Relaxed point defects in Ca2HfY2Si3O13 (P-1)

Each is one defect in a periodic cell, named by the atoms that it adds and removes. Nearby atoms may have rearranged, and its site needn't be the most stable one. Unless it was free, the lattice is the bulk crystal's, which may come from another functional.

Si in place of one O atom (Ca12Hf6O77Si19Y12, charge +6), loosely relaxed in r2SCAN+rVV10:
126
Lattice="-4.6835 6.5733 -7.9441 -4.4098 6.9008 7.9448 9.2774 6.7374 0.0008" pbc="T T T"
Hf -2.407 8.211 -7.891
O -2.756 9.478 -6.19
O -2.599 7.039 -5.954
O 1.74 11.784 -5.788
Ca 0.124 9.937 -5.304
Ca -0.144 6.583 -5.207
O 3.907 10.443 -5.134
O 4.077 12.978 -5.133
Si -2.725 8.366 -4.996
Si 3.03 11.769 -4.808
O 1.904 7.874 -4.678
O 1.782 14.79 -4.485
O -4.11 8.378 -4.197
O -1.389 8.444 -4.116
O 6.307 10.772 -3.952
O -3.16 11.477 -3.781
O -0.431 11.737 -3.786
O -0.462 4.877 -3.749
O 2.764 11.791 -3.194
Si 1.629 8.022 -3.096
Si -1.826 4.746 -2.956
O 0.723 9.369 -3.027
Si -1.804 11.68 -2.949
Si 1.648 14.949 -2.897
Ca -4.77 10.069 -2.834
Ca -4.547 6.752 -2.688
O 0.586 6.918 -2.559
Ca 4.325 10.027 -2.572
O 0.751 16.223 -2.492
O -2.307 6.129 -2.246
O 0.76 13.65 -2.157
O 2.9 8.242 -2.089
Y 0.951 11.133 -2.056
O -2.016 12.996 -1.988
O 3.007 14.967 -2.001
Y -1.295 15.168 -1.963
Y -1.143 8.218 -1.888
Y 1.08 18.442 -1.885
Y -1.082 1.576 -1.792
Y 1.011 4.858 -1.841
O -1.517 10.615 -1.697
O -1.671 3.807 -1.642
O -3.558 8.596 -1.512
O 5.749 8.565 -1.509
O -3.515 15.26 -1.469
O 4.97 5.12 -0.833
O -4.139 12.026 -0.756
O 4.917 11.996 -0.772
O 2.742 3.651 -0.685
O -6.281 10.527 -0.742
O 2.686 10.567 -0.606
O 2.492 6.198 -0.479
Si 0.839 13.478 -0.514
O -6.72 12.966 -0.398
O 0.385 8.636 -0.172
Si 3.531 4.979 -0.092
Hf -2.226 11.913 -0.063
O 0.027 12.173 -0.064
O 2.425 13.177 -0.112
O 0.295 1.618 -0.016
Hf -2.205 5.103 -0.01
Hf 6.966 5.098 0.027
Hf 2.317 8.278 0.036
Si 3.539 11.808 0.028
Si -5.581 11.864 -0.032
O -0.265 5.209 0.102
Si -3.335 8.526 0.067
Si 5.812 8.512 0.089
O 0.601 14.938 0.069
Si -3.33 15.204 0.124
Hf 2.744 15.506 0.065
O -0.127 18.496 0.094
O -2.269 7.304 0.326
O -2.167 14.04 0.37
O 6.784 7.255 0.543
O 6.59 9.822 0.736
O -2.607 9.863 0.669
O -2.551 16.524 0.743
O 4.35 8.413 0.798
O -4.772 8.329 0.89
O -4.747 15 0.889
O 3.637 4.95 1.499
O -5.52 11.644 1.541
O 3.625 11.849 1.625
Y -8.002 11.96 1.748
O 1.979 16.338 1.736
O 2.072 9.596 1.783
Y -0.961 1.764 1.926
Y 1.205 5.075 1.855
O 2.102 7.179 1.906
Y -0.793 8.484 1.865
O -2.701 12.068 2.038
Y -0.798 15.286 1.992
O -2.828 5.303 2.097
Y 1.329 11.623 2.05
Ca 4.693 6.735 2.519
O -0.596 10.621 2.617
O -0.274 13.146 2.552
O -0.697 3.86 2.711
O -0.472 6.433 2.743
Ca 4.928 10.148 2.684
Ca -4.075 10.195 2.753
Ca -4.464 6.815 2.882
Si 2.089 8.448 2.938
Si -1.382 12.026 3.003
Si -1.511 5.228 3.061
O -2.59 8.364 3.261
Si 2.05 16.071 3.356
O 3.469 8.481 3.783
O 0.747 8.565 3.789
O 0.736 15.283 3.789
O 3.453 15.425 3.772
O 1.542 11.752 4.202
O 4.257 11.765 4.236
O -1.601 12.043 4.61
O -1.741 5.21 4.673
Si -2.799 8.384 4.881
Si 2.894 11.846 5.074
Ca 0.209 6.851 5.191
O -3.838 7.172 5.22
O -3.649 9.714 5.236
Ca -0.061 10.215 5.274
Ca 0.341 13.606 5.289
O -1.498 8.337 5.843
O 2.802 13.155 6.045
O 2.909 10.719 6.247

Si in place of one O atom (Ca12Hf6O77Si19Y12, charge -2), loosely relaxed in r2SCAN+rVV10:
126
Lattice="-4.6835 6.5733 -7.9441 -4.4098 6.9008 7.9448 9.2774 6.7374 0.0008" pbc="T T T"
Hf -2.433 8.205 -7.929
O -2.924 9.451 -6.181
O -2.583 7.039 -6.012
O 1.716 11.771 -5.783
O 4.029 13 -5.309
Ca 0.142 10.027 -5.192
O 3.911 10.446 -5.173
Si -2.718 8.333 -5
Si 3.052 11.792 -4.853
O 1.945 15.118 -4.779
O 1.696 8.254 -4.642
O -4.064 8.3 -4.137
O -1.365 8.478 -4.144
O -3.262 4.815 -3.797
O -0.556 5.021 -3.813
O -3.26 11.524 -3.834
O -0.564 11.707 -3.794
O 2.864 11.819 -3.243
Si 1.671 15.031 -3.174
O 0.709 13.74 -3.06
Si -1.9 4.971 -2.956
Si 1.548 8.295 -3.029
Si -1.921 11.691 -2.957
O 0.788 16.349 -2.795
O 0.72 9.646 -2.669
Ca -4.763 10.039 -2.728
Ca 4.49 10.027 -2.738
Ca -4.579 6.669 -2.573
O 0.593 7.061 -2.607
Ca -4.489 13.406 -2.647
O 2.93 8.283 -2.163
O 2.987 15.022 -2.232
Y -1.172 15.114 -2.112
O -2.137 13.035 -2.046
Y -1.14 1.643 -1.884
Y 0.919 4.947 -1.875
O -2.068 6.264 -1.948
Y 1.025 11.807 -1.869
Y 1.088 18.404 -1.888
O -1.674 3.864 -1.77
Y -1.127 8.398 -1.821
O -1.784 10.616 -1.747
O -3.564 8.526 -1.457
O 5.745 8.513 -1.518
O -3.482 15.246 -1.437
O 5.16 11.541 -0.85
O -4.199 11.743 -0.872
O 4.955 5.036 -0.836
O -6.504 10.407 -0.7
O 2.714 10.472 -0.687
O 2.614 3.697 -0.645
O 3.131 13.066 -0.649
O 2.555 6.256 -0.508
O -6.613 12.962 -0.496
O 0.282 1.638 -0.128
Si 3.503 4.976 -0.102
O 0.363 8.266 -0.118
Si 3.711 11.648 -0.109
Si -5.627 11.682 -0.117
Si 0.215 14.004 -0.099
Hf -2.161 5.116 -0.03
Hf 2.31 8.378 -0.009
Hf -2.04 11.928 0.001
Hf 2.518 15.005 -0.016
O -0.198 5.078 0.106
Si -3.379 8.507 0.135
Si 5.848 8.5 0.082
O -0.113 18.536 0.091
Si -3.425 15.244 0.158
O -0.233 11.177 0.294
O -2.355 7.251 0.45
O 6.773 7.206 0.514
O 6.752 9.768 0.633
O -2.55 9.794 0.704
O -2.822 13.844 0.719
O -2.514 16.499 0.722
O 4.389 8.466 0.799
O -4.776 8.412 0.948
O -4.897 15.347 0.866
O 3.62 4.957 1.494
O 3.727 11.64 1.483
O -5.534 11.651 1.483
O 1.798 9.64 1.694
O 1.937 16.282 1.683
Y 1.223 5.128 1.848
Y -0.784 8.654 1.832
Y 1.347 18.54 1.85
Y -0.848 1.817 1.872
O 2.19 7.229 1.893
Y 1.219 11.919 1.862
O -2.794 5.256 2.105
O 2.464 13.86 2.107
Y -0.875 15.248 2.056
O -2.735 11.886 2.263
O -0.483 6.49 2.646
Ca 4.701 6.802 2.622
Ca -4.447 13.522 2.563
O -0.632 3.908 2.724
Ca -4.248 10.167 2.717
Ca 5.006 10.212 2.691
Ca 4.743 13.529 2.701
Si 2.059 8.54 2.865
O -0.489 13.157 2.886
Si 2.141 15.232 2.924
O -0.576 10.563 2.966
Si -1.466 5.265 3.053
O -2.613 8.363 3.243
Si -1.447 11.901 3.23
O 3.473 8.706 3.6
O 0.802 8.488 3.84
O 0.782 15.222 3.778
O 3.458 15.505 3.818
O 1.523 11.76 4.179
O 4.239 11.868 4.184
O -1.701 5.284 4.663
Si -2.832 8.423 4.846
O -1.638 11.973 4.84
Si 2.879 11.868 5.023
O -3.673 9.776 5.171
O -3.836 7.208 5.254
Ca 0.024 10.197 5.26
Ca 0.241 13.576 5.286
O -1.52 8.416 5.813
O 2.786 13.157 6.036
O 2.965 10.729 6.195
Hf 2.6 11.986 7.942

Si in place of one O atom (Ca12Hf6O77Si19Y12, charge -4), loosely relaxed in r2SCAN+rVV10:
126
Lattice="-4.6835 6.5733 -7.9441 -4.4098 6.9008 7.9448 9.2774 6.7374 0.0008" pbc="T T T"
Hf -2.44 8.203 -7.922
O -2.94 9.444 -6.176
O -2.563 7.042 -5.998
O 1.723 11.8 -5.783
O 4.047 13 -5.321
Ca 0.161 10.034 -5.196
O 3.896 10.443 -5.175
Si -2.71 8.339 -4.988
Si 3.061 11.805 -4.85
O 1.928 15.046 -4.779
O 1.67 8.242 -4.676
O -4.055 8.296 -4.129
O -1.354 8.493 -4.144
O -3.259 11.466 -3.866
O -3.279 4.838 -3.784
O -0.578 5.011 -3.826
O -0.574 11.705 -3.828
O 2.875 11.839 -3.245
Si 1.682 15.011 -3.151
Si 1.554 8.268 -3.059
Si -1.911 4.982 -2.95
Si -1.93 11.704 -2.981
O 0.668 13.755 -3.042
O 0.837 16.38 -2.874
O 0.752 9.631 -2.695
Ca -4.763 10.042 -2.689
Ca 4.463 10.044 -2.714
Ca -4.487 13.412 -2.653
O 0.596 7.045 -2.628
Ca 4.687 13.42 -2.543
O 3.033 15.008 -2.273
O 2.939 8.239 -2.205
O -2.223 13.092 -2.175
Y -1.079 15.07 -2.058
Y -1.152 1.643 -1.88
Y 0.902 4.943 -1.876
O -2.04 6.275 -1.939
Y 1.068 18.387 -1.887
O -1.689 3.869 -1.766
Y -1.099 8.451 -1.811
O -1.748 10.637 -1.784
Y 0.996 11.795 -1.811
O -3.516 8.531 -1.455
O 5.734 8.533 -1.492
O -3.465 15.314 -1.467
O -4.271 11.743 -0.952
O 4.957 5.016 -0.837
O 5.159 11.617 -0.848
O -6.587 10.432 -0.697
O 2.842 10.363 -0.715
O 2.583 3.696 -0.627
O 3.011 12.994 -0.622
O 2.568 6.251 -0.511
O -6.655 12.984 -0.478
Si -5.66 11.688 -0.151
O 0.267 1.65 -0.115
Si 3.501 4.961 -0.109
O 0.376 8.19 -0.114
Si 3.701 11.621 -0.102
Hf -2.169 5.133 -0.019
Hf 2.32 8.368 -0.007
Hf -1.875 12.064 -0.037
Si 0.117 13.914 -0.011
Hf 2.389 14.961 0.016
Hf -2.075 18.559 -0.003
O -0.202 5.053 0.113
Si -3.363 8.515 0.143
Si 5.85 8.499 0.105
O 0.013 11.089 0.079
Si -3.418 15.281 0.129
O -0.112 18.566 0.108
O -2.375 7.225 0.471
O 6.81 7.218 0.489
O -2.473 9.761 0.711
O 6.726 9.781 0.657
O -2.872 13.863 0.673
O -2.521 16.537 0.721
O 4.4 8.408 0.826
O -4.898 15.383 0.836
O -4.772 8.43 0.929
O 3.622 4.949 1.486
O 3.746 11.613 1.485
O -5.538 11.659 1.452
O 1.795 9.621 1.673
O 1.943 16.308 1.72
Y 1.224 5.121 1.849
Y -0.77 8.649 1.817
Y 1.115 11.945 1.839
Y 1.354 18.534 1.849
Y -0.855 1.816 1.893
O 2.206 7.216 1.929
O -2.799 5.252 2.12
Y -0.854 15.204 2.086
O 2.469 13.848 2.16
O -2.77 11.937 2.328
Ca -4.452 13.519 2.523
O -0.482 6.474 2.635
O -0.657 3.894 2.741
Ca 4.685 6.807 2.66
Ca -4.233 10.182 2.677
Ca 5.015 10.198 2.712
Ca 4.732 13.533 2.665
Si 2.047 8.55 2.871
O -0.579 10.626 2.874
Si 2.158 15.243 2.94
Si -1.47 5.262 3.065
O -0.489 13.231 3.121
Si -1.461 11.942 3.244
O -2.596 8.379 3.262
O 3.437 8.749 3.634
O 0.746 8.506 3.794
O -5.791 8.78 3.819
O 0.82 15.268 3.822
O 1.528 11.685 4.201
O 4.241 11.889 4.17
O -1.709 5.31 4.669
Si -2.844 8.424 4.859
O -1.654 11.863 4.861
Si 2.889 11.849 5.016
O -3.693 9.767 5.198
Ca 0.003 10.193 5.221
O -3.843 7.209 5.271
Ca 0.276 13.573 5.306
O -1.529 8.422 5.826
O 2.756 13.156 6.011
O 3.07 10.741 6.213

Si in place of one O atom (Ca12Hf6O77Si19Y12, charge +3, atomic moments summing to 0.6 μB), loosely relaxed in r2SCAN+rVV10:
126
Lattice="-4.6835 6.5733 -7.9441 -4.4098 6.9008 7.9448 9.2774 6.7374 0.0008" pbc="T T T"
Hf -2.451 8.18 -7.911
O -2.888 9.448 -6.204
O -2.599 7.025 -6
O 1.693 11.739 -5.802
Ca -0.118 6.6 -5.286
O 4.004 12.984 -5.321
Ca 0.114 9.995 -5.223
O 3.863 10.429 -5.109
Si -2.742 8.334 -5.014
Si 3.013 11.793 -4.858
O 1.778 8.115 -4.724
O 1.766 14.834 -4.486
O -4.106 8.307 -4.174
O -1.394 8.47 -4.146
O -3.26 4.804 -3.799
O -0.542 4.967 -3.757
O -3.144 11.457 -3.767
O -0.434 11.844 -3.752
O 2.81 11.902 -3.249
Si 1.605 8.191 -3.117
Si -1.907 4.942 -2.932
O 0.749 9.553 -2.88
Si -1.804 11.729 -2.917
Si 1.612 14.986 -2.887
Ca -4.778 10.015 -2.774
Ca -4.516 6.664 -2.655
Ca 4.506 10.035 -2.73
Ca 4.653 6.696 -2.623
O 0.613 7.015 -2.639
O 0.708 16.271 -2.491
O 2.937 8.26 -2.193
O 0.633 13.788 -2.165
Y -1.479 15.227 -2.225
O 3.006 14.961 -2.063
O -2.075 6.257 -1.953
Y 1.095 11.453 -1.959
O -2.113 13.049 -1.978
Y -1.136 1.654 -1.891
Y 0.968 4.927 -1.881
Y -1.102 8.339 -1.881
Y 1.067 18.435 -1.854
O -1.748 3.848 -1.721
O -1.53 10.683 -1.666
O 5.751 8.522 -1.515
O -3.509 8.576 -1.48
O -3.603 15.246 -1.428
O 4.949 5.075 -0.825
O 5.075 11.775 -0.841
O -4.178 11.851 -0.776
O 2.673 3.66 -0.691
O -6.348 10.345 -0.673
O 2.778 10.405 -0.714
O 2.542 6.232 -0.557
O 2.695 12.957 -0.468
Si 0.306 13.93 -0.451
O -6.675 12.897 -0.45
O 0.372 8.533 -0.175
O 0.259 1.591 -0.091
Si 3.495 4.966 -0.107
Hf 2.331 8.339 -0.055
Si 3.646 11.669 -0.084
O -0.058 12.335 -0.061
Hf -2.159 5.132 -0.026
Hf 6.976 5.093 0.008
Si -5.636 11.688 -0.05
Hf -2.27 11.901 -0.018
O -0.201 5.118 0.116
Si -3.279 8.527 0.101
Si 5.814 8.503 0.08
Hf 2.733 15.103 0.09
O -0.146 18.424 0.097
Si -3.415 15.223 0.158
O -2.236 7.309 0.432
O 6.726 7.218 0.57
O -2.493 13.927 0.562
O 6.646 9.785 0.718
O -2.504 9.856 0.662
O -2.523 16.498 0.701
O 4.345 8.43 0.777
O -4.69 8.349 0.918
O -4.846 15.171 0.922
O 3.58 4.946 1.493
O -5.553 11.608 1.543
O 3.742 11.631 1.513
O 1.802 16.259 1.605
O 1.901 9.652 1.694
O 2.086 7.219 1.838
Y -0.936 1.769 1.893
Y 1.208 5.073 1.884
Y -0.746 8.525 1.862
Y 1.391 11.858 1.947
Y 1.309 18.575 1.862
O 2.4 13.929 1.998
Y -0.877 15.32 1.97
O -2.795 5.305 2.117
O -2.749 11.945 2.125
Ca 4.711 6.758 2.466
O -0.514 10.637 2.631
O -0.422 13.188 2.559
Ca 5.045 10.168 2.675
O -0.685 3.866 2.751
O -0.454 6.456 2.791
Si 2.112 8.516 2.825
Ca -4.201 10.187 2.797
Ca 4.743 13.513 2.773
Si 2.078 15.259 2.911
Si -1.39 11.965 3.023
Si -1.494 5.239 3.095
O -2.572 8.412 3.242
O 3.552 8.567 3.568
O 0.726 15.209 3.755
O 3.416 15.526 3.764
O 0.927 8.556 3.898
O 1.508 11.849 4.162
O 4.225 11.778 4.213
O -1.597 11.989 4.634
O -1.732 5.206 4.705
Si -2.828 8.404 4.847
Si 2.858 11.898 5.037
Ca 0.169 6.823 5.243
O -3.861 7.188 5.177
O -3.673 9.751 5.195
Ca -0.05 10.228 5.263
O -1.536 8.354 5.827
O 2.823 13.174 6.056
O 2.798 10.741 6.185

Si in place of one O atom (Ca12Hf6O77Si19Y12, charge +1, atomic moments summing to 0.5 μB), loosely relaxed in r2SCAN+rVV10:
126
Lattice="-4.6835 6.5733 -7.9441 -4.4098 6.9008 7.9448 9.2774 6.7374 0.0008" pbc="T T T"
Hf -2.47 8.194 -7.896
O -2.9 9.446 -6.157
O -2.603 7.024 -5.992
Y -5.607 8.332 -6.031
O 1.698 11.743 -5.817
O 4.023 12.978 -5.336
Ca 0.122 10.02 -5.2
O 3.878 10.421 -5.176
Si -2.713 8.317 -4.983
Si 3.029 11.781 -4.886
O 1.732 8.204 -4.679
O 1.747 14.765 -4.62
O -4.038 8.301 -4.085
O -1.347 8.458 -4.142
O -3.258 4.81 -3.811
O -0.556 5.058 -3.763
O -3.179 11.616 -3.84
O -0.451 11.862 -3.733
O 2.814 11.866 -3.279
Si 1.577 8.272 -3.07
Si 1.607 15.048 -3.028
Si -1.922 5.001 -2.935
Si -1.851 11.743 -2.943
O 0.729 9.628 -2.763
Ca 4.521 10.023 -2.8
O 0.769 16.412 -2.842
Ca -4.707 10.076 -2.748
O 0.616 7.071 -2.584
Ca 4.667 13.379 -2.61
O 3.024 15.064 -2.283
O 2.942 8.306 -2.184
O 0.622 13.945 -2.197
Y -1.463 15.202 -2.221
O -2.134 6.311 -1.952
Y -1.143 1.661 -1.891
Y 0.939 4.945 -1.878
Y 1.065 11.633 -1.894
O -2.048 13.023 -1.926
Y 1.083 18.427 -1.882
Y -1.099 8.364 -1.834
O -1.806 10.561 -1.812
O -1.682 3.898 -1.743
O 5.764 8.54 -1.54
O -3.594 15.215 -1.418
O -3.991 8.492 -1.191
O 4.928 5.066 -0.856
O 5.152 11.552 -0.862
O -6.317 10.418 -0.756
O -4.16 11.873 -0.826
O 2.614 3.689 -0.656
O 2.698 10.485 -0.688
O 2.54 6.257 -0.553
O 3.087 13.073 -0.642
O -6.666 12.942 -0.462
Si 0.509 14.633 -0.458
O 0.243 1.619 -0.073
Si 3.484 4.981 -0.12
O 0.357 8.446 -0.144
Hf 2.319 8.375 -0.054
Si -5.599 11.74 -0.092
Si 3.715 11.658 -0.114
Hf 3.01 15.145 -0.1
Hf -2.17 5.115 -0.017
Hf 6.974 5.085 -0.016
O -0.149 11.841 0.03
Hf -2.15 11.879 -0.01
O -0.209 5.12 0.112
Si 5.821 8.513 0.06
O -0.148 18.465 0.062
Si -3.437 15.216 0.169
Si -3.313 8.517 0.261
O -2.279 7.27 0.441
O 6.702 7.206 0.545
O -2.367 9.796 0.596
O 4.344 8.471 0.743
O 6.701 9.761 0.702
O -2.601 13.895 0.657
O -2.564 16.507 0.698
O -4.884 15.221 0.912
O -4.612 8.489 1.245
O 3.591 4.951 1.481
O 3.746 11.635 1.48
O -5.52 11.657 1.502
O 1.976 16.281 1.589
O 1.86 9.654 1.704
Y 1.213 5.088 1.849
O 2.112 7.228 1.824
Y 1.337 18.538 1.833
Y -0.721 8.552 1.878
Y 1.309 11.901 1.855
O 2.446 13.866 2.008
Y -0.92 15.252 1.951
O -2.792 5.283 2.123
O -2.748 11.85 2.158
Ca 4.708 6.768 2.437
O -0.487 13.151 2.632
Ca -4.463 13.512 2.594
O -0.457 6.462 2.716
Ca 5.027 10.191 2.69
O -0.683 3.861 2.776
Si 2.121 8.514 2.824
O -0.513 10.583 2.789
Ca 4.721 13.513 2.805
Si 2.117 15.228 2.846
Ca -4.284 10.2 2.855
Si -1.479 5.252 3.088
Si -1.419 11.904 3.088
O -2.539 8.414 3.269
O 3.564 8.566 3.543
O 0.733 15.205 3.669
O 3.39 15.485 3.816
O 0.959 8.524 3.921
O 1.478 11.858 4.141
O 4.189 11.834 4.2
O -1.693 5.291 4.697
O -1.632 11.982 4.696
Si -2.821 8.425 4.862
Si 2.824 11.914 5.016
O -3.846 7.205 5.21
O -3.687 9.768 5.188
Ca 0.16 6.837 5.264
Ca -0.013 10.235 5.252
Ca 0.231 13.61 5.26
O -1.534 8.404 5.85
O 2.786 13.177 6.052
O 2.781 10.738 6.151

Si in place of one O atom (Ca12Hf6O77Si19Y12, charge +5, atomic moments summing to 0.5 μB), loosely relaxed in r2SCAN+rVV10:
126
Lattice="-4.6835 6.5733 -7.9441 -4.4098 6.9008 7.9448 9.2774 6.7374 0.0008" pbc="T T T"
Hf -2.405 8.201 -7.887
O -2.78 9.487 -6.194
O -2.588 7.055 -5.941
O 1.732 11.8 -5.791
Ca 0.15 9.939 -5.3
Ca -0.143 6.589 -5.206
O 3.885 10.446 -5.142
O 4.075 12.984 -5.125
Si -2.728 8.387 -4.99
Si 3.023 11.776 -4.81
O 1.894 7.907 -4.704
O 1.799 14.783 -4.485
O -4.111 8.388 -4.186
O -1.386 8.475 -4.118
O 6.289 10.795 -3.932
O -3.164 11.463 -3.773
O -0.43 11.73 -3.78
O -0.464 4.872 -3.745
O 2.759 11.793 -3.199
Si 1.638 8.017 -3.116
O 0.742 9.371 -3.013
Si -1.83 4.748 -2.95
Si -1.805 11.674 -2.947
Si 1.655 14.951 -2.894
Ca -4.796 10.063 -2.788
Ca -4.559 6.756 -2.678
O 0.587 6.913 -2.59
Ca 4.323 10.011 -2.591
O 0.749 16.235 -2.536
O -2.297 6.141 -2.246
O 0.729 13.662 -2.179
O 2.913 8.196 -2.112
Y 0.968 11.145 -2.036
O -2.029 12.996 -1.994
O 2.997 14.963 -1.981
Y -1.28 15.167 -1.975
Y -1.133 8.216 -1.895
Y 1.086 18.427 -1.882
Y -1.086 1.579 -1.795
Y 0.997 4.852 -1.838
O -1.5 10.621 -1.692
O -1.659 3.814 -1.632
O -3.522 8.601 -1.52
O 5.75 8.567 -1.501
O -3.505 15.271 -1.466
O 4.964 5.124 -0.824
O 4.931 11.93 -0.83
O -4.15 11.984 -0.759
O 2.743 3.642 -0.682
O -6.315 10.483 -0.665
O 2.727 10.459 -0.66
O 2.475 6.187 -0.466
Si 0.848 13.452 -0.54
O -6.717 12.95 -0.383
O 2.438 13.048 -0.302
O 0.391 8.611 -0.187
Si 3.524 4.974 -0.085
Hf -2.234 11.914 -0.059
O 0.009 12.181 -0.052
O 0.297 1.61 -0.014
Hf -2.212 5.108 -0.006
Hf 6.961 5.11 0.029
Hf 2.329 8.29 0.024
Si 3.547 11.73 -0.037
Si -5.593 11.821 -0.015
O 0.579 14.917 0.017
O -0.269 5.201 0.113
Si -3.299 8.534 0.06
Si 5.815 8.514 0.095
Si -3.326 15.214 0.129
O -0.138 18.528 0.093
Hf 2.728 15.389 0.183
O -2.237 7.304 0.309
O -2.172 14.041 0.372
O 6.798 7.264 0.543
O 6.593 9.824 0.747
O -2.559 9.866 0.664
O -2.537 16.53 0.741
O 4.357 8.403 0.811
O -4.707 8.341 0.9
O -4.745 15.018 0.892
O 3.632 4.948 1.507
O -5.496 11.664 1.565
O 3.66 11.791 1.552
Y -7.997 11.976 1.746
O 1.917 16.446 1.742
O 2.028 9.632 1.765
Y -0.954 1.771 1.935
Y 1.202 5.088 1.868
O 2.102 7.206 1.906
Y -0.78 8.511 1.868
O -2.702 12.063 2.04
Y -0.762 15.276 1.997
O -2.83 5.324 2.102
Y 1.364 11.736 2.076
Ca 4.679 6.744 2.536
O -0.575 10.642 2.611
O -0.309 13.163 2.619
O -0.712 3.87 2.717
Ca 4.951 10.157 2.701
O -0.469 6.444 2.751
Ca -4.071 10.192 2.759
Ca 4.731 13.569 2.842
Si 2.077 8.491 2.924
Si -1.392 12.012 3.019
Si -1.516 5.245 3.072
O -2.582 8.37 3.262
Si 2.042 16.087 3.336
O 3.46 8.517 3.768
O 0.743 8.569 3.794
O 0.737 15.302 3.806
O 3.463 15.508 3.788
O 1.521 11.721 4.237
O 4.229 11.775 4.215
O -1.63 12.004 4.623
O -1.737 5.217 4.687
Si -2.803 8.365 4.878
Si 2.886 11.844 5.082
Ca 0.216 6.848 5.201
O -3.852 7.163 5.22
O -3.64 9.702 5.253
Ca -0.081 10.206 5.271
Ca 0.34 13.603 5.277
O -1.504 8.317 5.848
O 2.789 13.161 6.042
O 2.944 10.726 6.263

Si in place of one O atom (Ca12Hf6O77Si19Y12, charge -1, atomic moments summing to 0.6 μB), loosely relaxed in r2SCAN+rVV10:
126
Lattice="-4.6835 6.5733 -7.9441 -4.4098 6.9008 7.9448 9.2774 6.7374 0.0008" pbc="T T T"
Hf -2.431 8.207 -7.924
O -2.883 9.45 -6.168
O -2.584 7.029 -6.022
O 1.713 11.733 -5.768
O 4.02 12.992 -5.312
Ca 0.115 10.015 -5.207
O 3.922 10.443 -5.152
Si -2.707 8.314 -4.999
Si 3.052 11.783 -4.845
O 1.937 15.156 -4.777
O 1.68 8.234 -4.648
O -4.048 8.287 -4.132
O -1.351 8.437 -4.146
O -3.247 4.82 -3.795
O -0.543 5.047 -3.795
O -3.266 11.574 -3.806
O -0.577 11.704 -3.792
O 2.879 11.822 -3.232
Si 1.666 15.036 -3.176
O 0.717 13.733 -3.093
Si 1.542 8.312 -3.034
Si -1.893 4.978 -2.944
Si -1.919 11.68 -2.934
O 0.755 16.322 -2.754
O 0.706 9.663 -2.696
Ca -4.748 10.02 -2.736
Ca 4.519 10.027 -2.739
Ca -4.511 13.399 -2.673
Ca -4.566 6.66 -2.575
O 0.613 7.076 -2.564
O 2.927 8.333 -2.17
O 2.989 15.024 -2.245
Y -1.199 15.113 -2.138
O -2.074 12.992 -1.957
Y -1.146 1.642 -1.868
Y 0.939 4.951 -1.875
O -2.082 6.262 -1.927
Y 1.017 11.826 -1.934
Y 1.068 18.397 -1.884
O -1.658 3.87 -1.761
Y -1.137 8.379 -1.83
O -1.832 10.558 -1.76
O 5.745 8.492 -1.519
O -3.486 15.215 -1.459
O -3.593 8.503 -1.423
O -4.225 11.73 -0.885
O 4.956 5.013 -0.844
O 5.167 11.482 -0.841
O -6.503 10.398 -0.699
O 2.66 10.544 -0.672
O 2.604 3.711 -0.636
O 2.587 6.284 -0.556
O 3.25 13.126 -0.616
O -6.627 12.955 -0.504
O 0.284 1.628 -0.111
Si 3.502 4.992 -0.111
O 0.333 8.395 -0.111
Si -5.654 11.68 -0.118
Si 3.726 11.664 -0.103
Si 0.294 14.115 -0.094
Hf -2.159 5.086 -0.021
Hf 2.296 8.417 -0.028
Hf -2.22 11.835 0.006
Hf 2.625 15.028 -0.022
Hf -2.094 18.542 0.002
O -0.19 5.111 0.115
Si 5.836 8.491 0.081
O -0.249 11.707 0.136
Si -3.413 15.212 0.138
O -0.122 18.502 0.101
Si -3.364 8.493 0.158
O -2.365 7.23 0.495
O 6.72 7.177 0.544
O 6.778 9.738 0.619
O -2.481 9.782 0.669
O -2.784 13.803 0.67
O -2.5 16.462 0.709
O 4.369 8.502 0.787
O -4.879 15.309 0.854
O -4.738 8.47 1.013
O 3.613 4.987 1.487
O -5.523 11.653 1.477
O 3.734 11.652 1.49
O 1.832 9.679 1.696
O 1.955 16.277 1.696
O 2.119 7.251 1.838
Y -0.858 1.795 1.88
Y 1.226 5.111 1.864
Y -0.791 8.548 1.884
Y 1.275 11.944 1.885
Y 1.345 18.53 1.857
O -2.792 5.211 2.115
Y -0.879 15.265 2.08
O -2.752 11.854 2.222
O 2.503 13.848 2.167
Ca 4.718 6.798 2.594
Ca -4.453 13.518 2.56
O -0.605 3.882 2.727
O -0.498 6.453 2.701
Ca 4.972 10.202 2.691
Ca 4.768 13.521 2.724
Si 2.047 8.545 2.839
Ca -4.282 10.173 2.774
O -0.539 10.575 2.822
O -0.502 13.159 2.833
Si 2.144 15.231 2.943
Si -1.474 5.21 3.072
Si -1.436 11.882 3.162
O -2.614 8.389 3.26
O 3.459 8.655 3.586
O 0.785 8.494 3.815
O 0.772 15.207 3.778
O 3.44 15.535 3.855
O 1.51 11.773 4.182
O 4.228 11.852 4.19
O -1.715 5.223 4.678
O -1.636 11.909 4.773
Si -2.839 8.427 4.865
Si 2.868 11.87 5.03
O -3.836 7.2 5.247
O -3.683 9.773 5.198
Ca 0.026 10.194 5.244
Ca 0.209 13.576 5.294
O -1.52 8.418 5.82
O 2.797 13.147 6.056
O 2.937 10.717 6.189
